Relaxed structures: bilayer MnSb2F12

The layers stand free in vacuum.

One layer alone (12 F, 1 Mn and 2 Sb atoms), relaxed in r2SCAN+rVV10:
15
Lattice="4.9772 0.0097 0 -2.5058 4.8872 0 0 0 30.24" pbc="T T F"
F -1.762 4.701 15.499
F -0.909 1.918 16.154
F 0.822 4.251 16.827
Sb -0.146 0.445 16.989
F 1.405 1.481 17.525
F -1.892 3.939 18.115
F 4.083 1.144 18.665
Mn 2.396 2.281 19.204
F 0.712 3.422 19.744
F 1.708 0.616 20.294
F 3.39 3.082 20.881
Sb -0.038 4.108 21.42
F 3.971 0.313 21.583
F 0.725 2.635 22.255
F -0.93 4.738 22.909
